Relaxed surfaces of Cu3Pt (Pm-3m)

Miller indices refer to the conventional cell with roughly a = 3.7 Å. A slab's termination, or an adsorbate's site, needn't be the most stable one. Unless it was free, the lattice is the bulk crystal's, which may come from another functional.

A (111) slab (12 Cu and 4 Pt atoms), relaxed in RPBE:
16
Lattice="5.3218 0 0 2.6609 4.6088 0 0 0 20.7379" pbc="T T F"
Cu 2.661 0.023 7.124
Cu 1.35 2.293 7.124
Cu 3.972 2.293 7.124
Pt 0 0 7.168
Cu 1.338 0.773 9.291
Cu 3.983 0.773 9.291
Cu 2.661 3.063 9.291
Pt 5.322 3.073 9.282
Cu 5.322 1.545 11.447
Cu 3.999 3.836 11.447
Cu 6.644 3.836 11.447
Pt 2.661 1.536 11.456
Pt 0 0 13.57
Cu 4.011 2.316 13.614
Cu 6.632 2.316 13.614
Cu 5.322 4.586 13.614

A (111) slab with H added as an adsorbate (12 Cu, 1 H and 4 Pt atoms), relaxed in RPBE with the first 8 atoms held:
17
Lattice="5.3218 0 0 2.6609 4.6088 0 0 0 20.7379" pbc="T T F"
Pt 0 0 5.918
Cu 2.661 0.023 5.874
Cu 1.35 2.293 5.874
Cu 3.972 2.293 5.874
Cu 1.338 0.773 8.041
Cu 3.983 0.773 8.041
Cu 2.661 3.063 8.041
Pt 5.322 3.073 8.032
Cu 5.322 1.538 10.181
Pt 2.661 1.559 10.227
Cu 4.008 3.842 10.209
Cu 6.635 3.842 10.209
Cu 2.661 0.009 12.385
Pt 5.322 0.019 12.368
Cu 3.997 2.358 12.4
Cu 6.647 2.358 12.4
H 5.322 1.451 13.31

A (111) slab with H added as an adsorbate (12 Cu, 1 H and 4 Pt atoms), relaxed in RPBE with the first 8 atoms held:
17
Lattice="5.3218 0 0 2.6609 4.6088 0 0 0 20.7379" pbc="T T F"
Pt 0 0 5.918
Cu 2.661 0.023 5.874
Cu 1.35 2.293 5.874
Cu 3.972 2.293 5.874
Cu 1.338 0.773 8.041
Cu 3.983 0.773 8.041
Cu 2.661 3.063 8.041
Pt 5.322 3.073 8.032
Pt 2.678 1.546 10.21
Cu 5.327 1.541 10.197
Cu 3.998 3.843 10.197
Cu 6.628 3.827 10.236
Pt 0.006 0.003 12.376
Cu 4.034 2.329 12.366
Cu 6.667 2.337 12.408
Cu 5.358 4.605 12.408
H 1.223 0.706 13.327

A (111) slab with H added as an adsorbate (12 Cu, 1 H and 4 Pt atoms), relaxed in RPBE with the first 8 atoms held:
17
Lattice="5.3218 0 0 2.6609 4.6088 0 0 0 20.7379" pbc="T T F"
Pt 0 0 5.918
Cu 2.661 0.023 5.874
Cu 1.35 2.293 5.874
Cu 3.972 2.293 5.874
Cu 1.338 0.773 8.041
Cu 3.983 0.773 8.041
Cu 2.661 3.063 8.041
Pt 5.322 3.073 8.032
Pt 2.661 1.536 10.234
Cu 5.322 1.538 10.2
Cu 3.993 3.84 10.2
Cu 6.651 3.84 10.2
Pt 0 0 12.393
Cu 4.009 2.315 12.402
Cu 6.635 2.315 12.402
Cu 5.322 4.588 12.402
H 0 0 13.973
